Relaxed crystal structures

MgCd2Te3 (Cc), relaxed in r2SCAN:
{"group": "Cc", "cell": {"a": 7.991, "b": 13.841, "c": 7.997, "beta": 109.49}, "sites": [["Mg", "4a", 0, 0.0829, 0], ["Cd", "4a", 0.0007, 0.2493, 0.5014], ["Cd", "4a", 0.0015, 0.4167, 0.0011], ["Te", "4a", 0.3715, 0.0836, 0.1244], ["Te", "4a", 0.3776, 0.2521, 0.6247], ["Te", "4a", 0.3786, 0.419, 0.1291]]}

MgTe (F-43m), relaxed in r2SCAN:
{"group": "F-43m", "cell": {"a": 6.468}, "sites": [["Mg", "4a", 0, 0, 0], ["Te", "4c", 0.25, 0.25, 0.25]]}

Mg2Cd3TeS4 (I-4m2), relaxed in r2SCAN:
{"group": "I-4m2", "cell": {"a": 4.223, "c": 29.11}, "sites": [["Mg", "4e", 0, 0, 0.4065], ["Cd", "2a", 0, 0, 0], ["Cd", "4e", 0, 0, 0.1876], ["Te", "2c", 0, 0.5, 0.25], ["S", "4f", 0, 0.5, 0.0495], ["S", "4f", 0, 0.5, 0.6376]]}

Mg2CdSe3 (Cmc21), relaxed in r2SCAN:
{"group": "Cmc2_1", "cell": {"a": 12.767, "b": 7.372, "c": 6.913}, "sites": [["Cd", "4a", 0, 0.3303, 0], ["Mg", "8b", 0.1679, 0.8341, 0], ["Se", "4a", 0, 0.3257, 0.3854], ["Se", "8b", 0.1709, 0.838, 0.3729]]}

Mg2CdZnS4 (I-42m), relaxed in r2SCAN:
{"group": "I-42m", "cell": {"a": 5.669, "c": 11.184}, "sites": [["Mg", "4d", 0, 0.5, 0.25], ["Cd", "2a", 0, 0, 0], ["Zn", "2b", 0, 0, 0.5], ["S", "8i", 0.2348, 0.2348, 0.3748]]}

Mg2CdZnS4 (Pmn21), relaxed in r2SCAN:
{"group": "Pmn2_1", "cell": {"a": 8.027, "b": 6.906, "c": 6.494}, "sites": [["Mg", "4b", 0.2513, 0.3315, 0], ["Cd", "2a", 0, 0.8375, 0], ["Zn", "2a", 0, 0.171, 0.5012], ["S", "4b", 0.2363, 0.3332, 0.3774], ["S", "2a", 0, 0.1813, 0.862], ["S", "2a", 0, 0.8473, 0.3933]]}

Mg3CdSe4 (P-43m), relaxed in r2SCAN:
{"group": "P-43m", "cell": {"a": 5.993}, "sites": [["Mg", "3c", 0, 0.5, 0.5], ["Cd", "1a", 0, 0, 0], ["Se", "4e", 0.2557, 0.2557, 0.2557]]}

Mg3CdSe4 (Pmn21), relaxed in r2SCAN:
{"group": "Pmn2_1", "cell": {"a": 8.495, "b": 7.356, "c": 6.889}, "sites": [["Mg", "4b", 0.2501, 0.3337, 0], ["Cd", "2a", 0, 0.8335, 0.0012], ["Mg", "2a", 0, 0.1679, 0.5004], ["Se", "4b", 0.2443, 0.3369, 0.3742], ["Se", "2a", 0, 0.175, 0.8746], ["Se", "2a", 0, 0.8346, 0.3882]]}
